Relaxed structures from a DFT study of Mo on Rh's site at the intrinsic stacking fault on (111) in Rh (Fm-3m)

They can include metastable forms and reference structures, such as a clean host or a free molecule. Learned potentials proposed many of the starting structures, and made any amorphous part.

A guest at one site (MoRh131), relaxed in r2SCAN:
132
Lattice="8.0634 -4.6554 0 0 9.3109 0 0 0 24.1441" pbc="T T T"
Rh 4.032 -2.327 -0.002
Rh 0 0 -0.001
Rh 2.687 0 -0.001
Rh 5.375 0 -0.002
Rh 1.344 2.327 -0.001
Rh 6.72 2.328 -0.002
Rh 0 4.655 -0.002
Rh 2.688 4.655 -0.002
Rh 5.376 4.655 -0.002
Rh 5.375 -3.104 2.189
Rh 1.344 -0.775 2.193
Rh 4.035 -0.778 2.195
Rh 6.719 -0.776 2.189
Rh 0 1.552 2.193
Rh 2.687 1.552 2.193
Rh 5.376 1.552 2.189
Rh 1.344 3.883 2.195
Rh 4.032 3.88 2.189
Rh 6.717 3.878 2.195
Rh 0 6.207 2.189
Rh 2.688 6.207 2.189
Rh 6.721 -3.879 4.385
Rh 2.687 -1.551 4.385
Rh 5.374 -1.551 4.383
Rh 1.344 0.776 4.393
Rh 4.03 0.776 4.385
Rh 6.72 0.776 4.386
Rh 0.001 3.102 4.385
Rh 2.687 3.102 4.385
Rh 5.377 3.105 4.383
Rh 1.344 5.429 4.383
Rh 4.032 5.431 4.386
Rh 0.001 7.76 4.385
Rh 4.028 -2.326 6.585
Rh 6.707 -2.32 6.562
Rh 0.002 0.001 6.592
Rh 2.686 0.001 6.592
Rh 5.373 0.002 6.585
Rh 1.344 2.326 6.592
Rh 4.044 2.335 6.562
Rh 6.723 2.329 6.585
Rh -0.001 4.652 6.585
Rh 2.688 4.652 6.585
Rh 5.379 4.658 6.585
Rh 1.344 6.969 6.562
Rh 5.378 -3.103 8.775
Rh 1.344 -0.76 8.805
Rh 4.036 -0.779 8.775
Rh 6.72 -0.779 8.775
Rh 0.014 1.544 8.805
Rh 2.674 1.544 8.805
Rh 5.373 1.553 8.775
Rh 1.344 3.885 8.775
Rh 4.031 3.877 8.775
Rh 6.715 3.877 8.775
Rh 0.002 6.209 8.775
Rh 2.686 6.209 8.775
Rh 6.731 -3.884 10.966
Rh 5.378 -1.553 10.965
Rh 2.686 -1.54 10.966
Mo 1.344 0.776 10.997
Rh 4.02 0.772 10.966
Rh 6.72 0.776 10.968
Rh 0.009 3.096 10.966
Rh 2.679 3.096 10.966
Rh 5.373 3.102 10.965
Rh 1.344 5.434 10.965
Rh 4.032 5.431 10.968
Rh 0.002 7.771 10.966
Rh 8.056 -3.099 13.149
Rh 2.695 1.556 13.149
Rh 1.344 8.526 13.149
Rh 4.037 -0.779 13.181
Rh 6.721 -0.775 13.175
Rh 5.376 1.55 13.175
Rh 8.062 1.553 13.175
Rh 1.344 3.886 13.181
Rh 4.03 3.881 13.175
Rh 6.714 3.876 13.181
Rh 2.69 6.208 13.175
Rh 5.375 6.205 13.175
Rh 5.38 -1.554 15.368
Rh 2.691 -1.548 15.366
Rh 1.344 0.776 15.361
Rh 4.03 0.771 15.366
Rh 6.72 0.776 15.367
Rh 0.005 3.104 15.366
Rh 2.682 3.104 15.366
Rh 5.371 3.101 15.368
Rh 8.06 3.108 15.366
Rh 1.344 5.437 15.368
Rh 4.032 5.431 15.367
Rh 6.722 5.426 15.366
Rh 4.033 -2.328 17.559
Rh 6.72 -2.328 17.557
Rh 0 0 17.555
Rh 2.688 0 17.555
Rh 5.377 -0.001 17.559
Rh 1.344 2.327 17.555
Rh 4.031 2.327 17.557
Rh 6.718 2.327 17.559
Rh 0 4.657 17.559
Rh 2.688 4.657 17.559
Rh 5.374 4.654 17.559
Rh 1.344 6.984 17.557
Rh 5.375 -3.103 19.753
Rh 1.344 -0.775 19.754
Rh 4.031 -0.776 19.755
Rh 6.719 -0.776 19.753
Rh 0.001 1.551 19.754
Rh 2.687 1.551 19.754
Rh 5.376 1.552 19.753
Rh 1.344 3.879 19.755
Rh 4.032 3.88 19.753
Rh 6.72 3.88 19.755
Rh 0 6.206 19.753
Rh 2.688 6.206 19.753
Rh 6.72 -3.879 21.948
Rh 2.687 -1.552 21.948
Rh 5.375 -1.552 21.949
Rh 1.344 0.776 21.947
Rh 4.032 0.776 21.948
Rh 6.72 0.776 21.948
Rh 0 3.103 21.948
Rh 2.688 3.103 21.948
Rh 5.376 3.104 21.949
Rh 1.344 5.431 21.949
Rh 4.032 5.431 21.948
Rh 0 7.759 21.948
Rh 6.72 -2.328 24.141
Rh 4.031 2.327 24.141
Rh 1.344 6.984 24.141

A guest at one site (MoRh131), relaxed in r2SCAN:
132
Lattice="8.0634 -4.6554 0 0 9.3109 0 0 0 24.1441" pbc="T T T"
Rh 2.688 0.001 -0.002
Rh 5.377 -0.001 0
Rh 1.345 2.327 -0.002
Rh 4.031 2.327 -0.002
Rh 2.688 4.657 0
Rh 8.062 4.654 0
Rh 5.376 -3.104 2.191
Rh 1.344 -0.775 2.189
Rh 4.031 -0.775 2.189
Rh 6.718 -0.775 2.189
Rh 0.001 1.552 2.189
Rh 2.688 1.552 2.196
Rh 5.375 1.552 2.189
Rh 1.344 3.879 2.189
Rh 4.031 3.879 2.189
Rh 6.721 3.88 2.189
Rh 0 6.207 2.191
Rh 2.688 6.206 2.189
Rh 6.723 -3.877 4.387
Rh 5.372 -1.55 4.387
Rh 8.053 -1.546 4.366
Rh 1.346 0.777 4.39
Rh 4.03 0.777 4.39
Rh 6.716 0.779 4.387
Rh 2.688 3.101 4.39
Rh 5.386 3.11 4.366
Rh 1.343 5.427 4.387
Rh 4.033 5.427 4.387
Rh 2.688 7.747 4.366
Rh 0.004 7.76 4.387
Rh 6.719 -2.326 6.585
Rh 2.688 0.011 6.596
Rh 5.38 -0.002 6.583
Rh 8.062 0 6.585
Rh 1.353 2.322 6.596
Rh 4.023 2.322 6.596
Rh 6.72 2.329 6.585
Rh 2.688 4.66 6.583
Rh 5.377 4.655 6.585
Rh 8.059 4.653 6.583
Rh 1.345 6.982 6.585
Rh 4.031 6.982 6.585
Rh 5.376 -3.104 8.778
Rh 1.357 -0.756 8.776
Rh 4.019 -0.756 8.776
Rh 6.72 -0.776 8.775
Rh 0.024 1.553 8.776
Mo 2.688 1.552 8.811
Rh 5.352 1.553 8.776
Rh 1.355 3.859 8.776
Rh 4.021 3.859 8.776
Rh 6.719 3.879 8.775
Rh 0 6.207 8.778
Rh 2.688 6.208 8.775
Rh 6.718 -3.879 10.963
Rh 5.376 -1.553 10.963
Rh 8.06 -1.55 10.971
Rh 1.337 0.772 10.956
Rh 4.039 0.772 10.956
Rh 6.721 0.776 10.963
Rh 2.688 3.112 10.956
Rh 5.379 3.105 10.971
Rh 1.343 5.433 10.963
Rh 4.033 5.433 10.963
Rh -0.001 7.758 10.963
Rh 2.688 7.755 10.971
Rh 5.376 -3.104 13.176
Rh 8.061 -3.101 13.179
Rh 4.031 -0.78 13.179
Rh 6.718 -0.775 13.178
Rh 2.688 1.552 13.174
Rh 5.378 1.555 13.179
Rh 1.34 3.88 13.179
Rh 4.036 3.88 13.179
Rh 6.721 3.881 13.178
Rh 0 6.207 13.176
Rh 2.688 6.205 13.178
Rh 1.345 8.531 13.179
Rh 6.721 -3.878 15.365
Rh 5.374 -1.551 15.365
Rh 8.063 -1.551 15.373
Rh 1.345 0.776 15.363
Rh 4.031 0.776 15.363
Rh 6.718 0.777 15.365
Rh 2.688 3.103 15.363
Rh 5.377 3.104 15.373
Rh 1.343 5.43 15.365
Rh 4.032 5.43 15.365
Rh 0.002 7.759 15.365
Rh 2.688 7.758 15.373
Rh 4.032 -2.328 17.557
Rh 6.719 -2.328 17.557
Rh 0 0 17.556
Rh 2.688 0 17.558
Rh 5.375 0 17.556
Rh 1.344 2.328 17.558
Rh 4.031 2.328 17.558
Rh 6.72 2.327 17.557
Rh 0 4.656 17.557
Rh 2.688 4.655 17.556
Rh 5.375 4.656 17.557
Rh 1.344 6.983 17.557
Rh 5.376 -3.104 19.753
Rh 1.344 -0.776 19.754
Rh 4.032 -0.776 19.754
Rh 6.719 -0.776 19.754
Rh 0 1.552 19.754
Rh 2.688 1.552 19.753
Rh 5.376 1.552 19.754
Rh 1.344 3.879 19.754
Rh 4.032 3.879 19.754
Rh 6.72 3.88 19.754
Rh 0 6.207 19.753
Rh 2.688 6.207 19.754
Rh 6.72 -3.879 21.948
Rh 2.688 -1.551 21.948
Rh 5.375 -1.552 21.948
Rh 1.344 0.776 21.948
Rh 4.031 0.776 21.948
Rh 6.719 0.776 21.948
Rh 0.001 3.103 21.948
Rh 2.688 3.103 21.948
Rh 5.375 3.103 21.948
Rh 1.344 5.431 21.948
Rh 4.032 5.431 21.948
Rh 0 7.759 21.948
Rh 4.032 -2.328 24.14
Rh 6.719 -2.328 24.14
Rh 6.72 2.328 24.14
Rh 0 4.656 24.14
Rh 5.376 4.656 24.14
Rh 1.344 6.983 24.14

A guest at one site (MoRh131), relaxed in r2SCAN:
132
Lattice="8.0634 -4.6554 0 0 9.3109 0 0 0 24.1441" pbc="T T T"
Rh 0 0 0.002
Rh 5.364 -3.097 2.171
Rh 1.342 -0.775 2.193
Rh 4.028 -0.773 2.192
Rh 6.719 -0.78 2.192
Rh 0 1.549 2.193
Rh 2.699 1.558 2.171
Rh 5.38 1.553 2.192
Rh 1.345 3.875 2.192
Rh 4.035 3.883 2.192
Rh 6.722 3.881 2.193
Rh 0 6.194 2.171
Rh 2.683 6.209 2.192
Rh 6.728 -3.885 4.398
Rh 2.692 -1.554 4.384
Rh 5.374 -1.553 4.387
Rh 1.335 0.771 4.398
Rh 4.032 0.778 4.387
Rh 6.721 0.775 4.387
Rh 0 3.109 4.384
Rh 2.69 3.103 4.387
Rh 5.371 3.101 4.384
Rh 1.342 5.43 4.387
Rh 4.032 5.433 4.387
Rh 0 7.769 4.398
Rh 4.031 -2.327 6.584
Rh 6.729 -2.345 6.584
Mo 0 0 6.582
Rh 2.668 0.001 6.584
Rh 5.376 0 6.584
Rh 1.334 2.31 6.584
Rh 4.033 2.328 6.584
Rh 6.73 2.345 6.584
Rh 0 4.654 6.584
Rh 2.688 4.655 6.584
Rh 5.396 4.656 6.584
Rh 1.333 7 6.584
Rh 5.371 -3.101 8.777
Rh 1.331 -0.769 8.762
Rh 4.031 -0.777 8.776
Rh 6.721 -0.776 8.776
Rh 0 1.537 8.762
Rh 2.693 1.555 8.777
Rh 5.375 1.553 8.776
Rh 1.342 3.88 8.776
Rh 4.033 3.878 8.776
Rh 6.732 3.887 8.762
Rh 0 6.201 8.777
Rh 2.689 6.209 8.776
Rh 6.721 -3.881 10.963
Rh 2.698 -1.558 10.989
Rh 5.378 -1.553 10.965
Rh 1.342 0.775 10.963
Rh 4.03 0.774 10.965
Rh 6.719 0.779 10.965
Rh 0 3.116 10.989
Rh 2.685 3.103 10.965
Rh 5.365 3.098 10.989
Rh 1.345 5.434 10.965
Rh 4.034 5.429 10.965
Rh 0 7.761 10.963
Rh 5.374 -3.102 13.178
Rh 1.345 -0.776 13.174
Rh 4.032 -0.776 13.181
Rh 6.719 -0.776 13.181
Rh 0 1.553 13.174
Rh 2.69 1.553 13.178
Rh 5.376 1.551 13.181
Rh 1.344 3.88 13.181
Rh 4.031 3.88 13.181
Rh 6.719 3.879 13.174
Rh 0 6.205 13.178
Rh 2.688 6.207 13.181
Rh 6.721 -3.88 15.364
Rh 2.688 -1.552 15.368
Rh 5.376 -1.552 15.367
Rh 1.343 0.775 15.364
Rh 4.032 0.776 15.367
Rh 6.72 0.776 15.367
Rh 0 3.104 15.368
Rh 2.688 3.104 15.367
Rh 5.375 3.104 15.368
Rh 1.344 5.432 15.367
Rh 4.032 5.431 15.367
Rh 0 7.76 15.364
Rh 4.032 -2.328 17.558
Rh 6.72 -2.329 17.558
Rh 0 0 17.555
Rh 2.687 0 17.558
Rh 5.376 0 17.557
Rh 1.344 2.327 17.558
Rh 4.032 2.328 17.558
Rh 6.72 2.328 17.558
Rh 0 4.655 17.558
Rh 2.688 4.655 17.557
Rh 5.376 4.656 17.558
Rh 1.343 6.984 17.558
Rh 5.376 -3.104 19.753
Rh 1.344 -0.776 19.754
Rh 4.032 -0.776 19.754
Rh 6.72 -0.776 19.754
Rh 0 1.552 19.754
Rh 2.688 1.552 19.753
Rh 5.375 1.552 19.754
Rh 1.344 3.88 19.754
Rh 4.032 3.879 19.754
Rh 6.72 3.88 19.754
Rh 0 6.207 19.753
Rh 2.688 6.207 19.754
Rh 6.721 -3.88 21.948
Rh 5.375 -1.552 21.946
Rh 1.343 0.775 21.948
Rh 4.032 0.776 21.946
Rh 6.72 0.776 21.946
Rh 2.688 3.104 21.946
Rh 1.344 5.431 21.946
Rh 4.032 5.432 21.946
Rh 0 7.76 21.948
Rh 2.689 -1.553 21.95
Rh 0 3.106 21.95
Rh 5.374 3.103 21.95
Rh 4.03 -2.327 24.138
Rh 6.72 -2.328 24.139
Rh 2.687 0 24.139
Rh 5.376 0 24.141
Rh 1.344 2.327 24.139
Rh 4.034 2.329 24.138
Rh 6.72 2.328 24.139
Rh 0 4.653 24.138
Rh 2.688 4.655 24.141
Rh 5.376 4.656 24.139
Rh 1.343 6.983 24.139

A guest at one site (MoRh131), relaxed in r2SCAN:
132
Lattice="8.0634 -4.6554 0 0 9.3109 0 0 0 24.1441" pbc="T T T"
Rh 6.72 -2.326 -0.002
Rh 2.688 0.01 0.011
Rh 8.062 -0.001 -0.002
Rh 1.352 2.323 0.011
Rh 4.023 2.323 0.011
Rh 6.719 2.329 -0.002
Rh 5.377 4.654 -0.002
Rh 1.346 6.983 -0.002
Rh 4.03 6.983 -0.002
Rh 5.376 -3.104 2.192
Rh 1.354 -0.758 2.192
Rh 4.021 -0.758 2.192
Rh 6.72 -0.776 2.193
Rh 0.021 1.552 2.192
Mo 2.688 1.552 2.191
Rh 5.355 1.552 2.192
Rh 1.354 3.862 2.192
Rh 4.021 3.862 2.192
Rh 6.719 3.879 2.193
Rh 0 6.207 2.192
Rh 2.688 6.208 2.193
Rh 5.377 -1.551 4.387
Rh 8.059 -1.549 4.388
Rh 1.353 0.781 4.375
Rh 4.023 0.781 4.375
Rh 6.719 0.774 4.387
Rh 2.688 3.093 4.375
Rh 5.38 3.106 4.388
Rh 8.062 3.105 4.387
Rh 1.346 5.432 4.387
Rh 4.03 5.432 4.387
Rh 6.72 5.429 4.387
Rh 2.688 7.754 4.388
Rh 4.032 -2.323 6.584
Rh 6.723 -2.331 6.584
Rh 2.688 0.002 6.583
Rh 5.387 -0.007 6.606
Rh 1.346 2.327 6.583
Rh 4.03 2.327 6.583
Rh 6.716 2.325 6.584
Rh 8.052 4.649 6.606
Rh 0.004 4.654 6.584
Rh 2.688 4.669 6.606
Rh 5.371 4.654 6.584
Rh 1.343 6.988 6.584
Rh 5.376 -3.104 8.777
Rh 1.344 -0.775 8.78
Rh 4.032 -0.775 8.78
Rh 6.722 -0.778 8.781
Rh 0.001 1.552 8.78
Rh 2.688 1.552 8.772
Rh 5.375 1.552 8.78
Rh 1.344 3.879 8.78
Rh 4.031 3.879 8.78
Rh 6.717 3.878 8.781
Rh 0 6.207 8.777
Rh 2.688 6.211 8.781
Rh 6.72 -3.88 10.969
Rh 5.375 -1.551 10.969
Rh 8.062 -1.551 10.963
Rh 1.345 0.777 10.965
Rh 4.031 0.777 10.965
Rh 6.719 0.776 10.969
Rh 2.688 3.102 10.965
Rh 5.377 3.105 10.963
Rh 1.344 5.431 10.969
Rh 4.031 5.431 10.969
Rh 0 7.759 10.969
Rh 2.688 7.757 10.963
Rh 5.376 -3.104 13.176
Rh 1.344 -0.776 13.176
Rh 4.032 -0.776 13.176
Rh 6.719 -0.776 13.178
Rh 0 1.552 13.176
Rh 2.688 1.552 13.172
Rh 5.375 1.552 13.176
Rh 1.344 3.879 13.176
Rh 4.032 3.879 13.176
Rh 6.72 3.88 13.178
Rh 0 6.207 13.176
Rh 2.688 6.207 13.178
Rh 6.72 -3.88 15.365
Rh 2.688 -1.551 15.364
Rh 5.376 -1.552 15.365
Rh 1.344 0.776 15.364
Rh 4.032 0.776 15.364
Rh 6.72 0.776 15.365
Rh 0 3.103 15.364
Rh 2.688 3.103 15.364
Rh 5.375 3.103 15.364
Rh 1.344 5.431 15.365
Rh 4.032 5.431 15.365
Rh 0 7.759 15.365
Rh 4.031 -2.328 17.554
Rh 6.719 -2.327 17.554
Rh 2.688 0.001 17.556
Rh 5.377 -0.001 17.558
Rh 1.345 2.327 17.556
Rh 4.031 2.327 17.556
Rh 6.72 2.328 17.554
Rh -0.001 4.655 17.554
Rh 2.688 4.657 17.558
Rh 5.376 4.655 17.554
Rh 8.062 4.655 17.558
Rh 1.344 6.983 17.554
Rh 6.717 -0.774 19.75
Rh 6.722 3.881 19.75
Rh 2.688 6.204 19.75
Rh 5.376 -3.104 19.752
Rh 1.344 -0.776 19.75
Rh 4.031 -0.776 19.75
Rh 0 1.552 19.75
Rh 2.688 1.552 19.757
Rh 5.375 1.552 19.75
Rh 1.344 3.879 19.75
Rh 4.032 3.879 19.75
Rh 0 6.207 19.752
Rh 6.723 -3.877 21.948
Rh 5.372 -1.55 21.948
Rh 8.052 -1.545 21.927
Rh 6.716 0.779 21.948
Rh 5.387 3.11 21.927
Rh 1.343 5.427 21.948
Rh 4.032 5.427 21.948
Rh 2.688 7.746 21.927
Rh 0.004 7.761 21.948
Rh 1.346 0.777 21.95
Rh 4.03 0.777 21.95
Rh 2.688 3.101 21.95
Rh 5.38 -0.003 24.141
Rh 2.688 4.661 24.141
Rh 8.059 4.653 24.141

A guest at one site (MoRh131), relaxed in r2SCAN:
132
Lattice="8.0634 -4.6554 0 0 9.3109 0 0 0 24.1441" pbc="T T T"
Rh 4.032 -2.328 -0.002
Rh 6.73 -2.346 -0.002
Mo 0 0 -0.002
Rh 2.667 0 -0.002
Rh 5.376 0 -0.002
Rh 1.334 2.31 -0.002
Rh 4.032 2.328 -0.002
Rh 6.73 2.346 -0.002
Rh 0 4.655 -0.002
Rh 2.688 4.655 -0.002
Rh 5.396 4.655 -0.002
Rh 1.334 7.001 -0.002
Rh 5.371 -3.101 2.194
Rh 1.335 -0.771 2.18
Rh 4.031 -0.778 2.193
Rh 6.721 -0.776 2.193
Rh 0 1.541 2.18
Rh 2.693 1.555 2.194
Rh 5.375 1.553 2.193
Rh 1.342 3.88 2.193
Rh 4.033 3.878 2.193
Rh 6.729 3.885 2.18
Rh 0 6.202 2.194
Rh 2.689 6.209 2.193
Rh 6.721 -3.881 4.385
Rh 2.7 -1.559 4.408
Rh 5.38 -1.554 4.387
Rh 1.342 0.775 4.385
Rh 4.028 0.773 4.387
Rh 6.719 0.78 4.387
Rh 0 3.118 4.408
Rh 2.684 3.102 4.387
Rh 5.363 3.097 4.408
Rh 1.344 5.436 4.387
Rh 4.035 5.429 4.387
Rh 0 7.761 4.385
Rh 4.033 -2.329 6.589
Rh 6.72 -2.328 6.588
Rh 0 0 6.58
Rh 2.687 0 6.588
Rh 5.376 0 6.586
Rh 1.343 2.327 6.588
Rh 4.03 2.327 6.589
Rh 6.72 2.329 6.588
Rh 0 4.657 6.589
Rh 2.688 4.655 6.586
Rh 5.376 4.655 6.588
Rh 1.344 6.984 6.588
Rh 5.374 -3.102 8.774
Rh 1.343 -0.775 8.777
Rh 4.032 -0.776 8.78
Rh 6.719 -0.775 8.78
Rh 0 1.551 8.777
Rh 2.69 1.553 8.774
Rh 5.375 1.552 8.78
Rh 1.344 3.88 8.78
Rh 4.031 3.879 8.78
Rh 6.72 3.88 8.777
Rh 0 6.205 8.774
Rh 2.688 6.207 8.78
Rh 6.72 -3.88 10.965
Rh 2.687 -1.551 10.967
Rh 5.376 -1.552 10.966
Rh 1.343 0.776 10.965
Rh 4.031 0.776 10.966
Rh 6.72 0.776 10.966
Rh 0 3.102 10.967
Rh 2.688 3.103 10.966
Rh 5.377 3.104 10.967
Rh 1.344 5.432 10.966
Rh 4.032 5.431 10.966
Rh 0 7.76 10.965
Rh 5.377 -3.104 13.174
Rh 1.343 -0.776 13.176
Rh 4.031 -0.776 13.175
Rh 6.72 -0.776 13.175
Rh 0 1.551 13.176
Rh 2.687 1.551 13.174
Rh 5.376 1.552 13.175
Rh 1.344 3.879 13.175
Rh 4.032 3.879 13.175
Rh 6.72 3.88 13.176
Rh 0 6.209 13.174
Rh 2.688 6.208 13.175
Rh 6.72 -3.88 15.364
Rh 2.69 -1.553 15.367
Rh 5.375 -1.552 15.361
Rh 1.343 0.775 15.364
Rh 4.032 0.776 15.361
Rh 6.719 0.775 15.361
Rh 0 3.106 15.367
Rh 2.688 3.104 15.361
Rh 5.374 3.102 15.367
Rh 1.344 5.431 15.361
Rh 4.031 5.432 15.361
Rh 0 7.76 15.364
Rh 4.03 -2.327 17.552
Rh 6.72 -2.329 17.553
Rh 0 0 17.561
Rh 2.687 0 17.553
Rh 5.376 0 17.555
Rh 1.344 2.327 17.553
Rh 4.033 2.329 17.552
Rh 6.72 2.328 17.553
Rh 0 4.654 17.552
Rh 2.688 4.655 17.555
Rh 5.376 4.656 17.553
Rh 1.343 6.984 17.553
Rh 5.363 -3.097 19.732
Rh 2.7 1.559 19.732
Rh 0 6.193 19.732
Rh 1.342 -0.775 19.756
Rh 4.028 -0.773 19.754
Rh 6.719 -0.78 19.754
Rh 0 1.55 19.756
Rh 5.38 1.554 19.754
Rh 1.344 3.875 19.754
Rh 4.035 3.882 19.754
Rh 6.721 3.881 19.756
Rh 2.684 6.209 19.754
Rh 2.693 -1.555 21.947
Rh 5.375 -1.553 21.948
Rh 4.031 0.778 21.948
Rh 6.721 0.776 21.948
Rh 0 3.109 21.947
Rh 2.689 3.102 21.948
Rh 5.371 3.101 21.947
Rh 1.342 5.431 21.948
Rh 4.033 5.433 21.948
Rh 6.729 -3.885 21.961
Rh 1.335 0.771 21.961
Rh 0 7.769 21.961
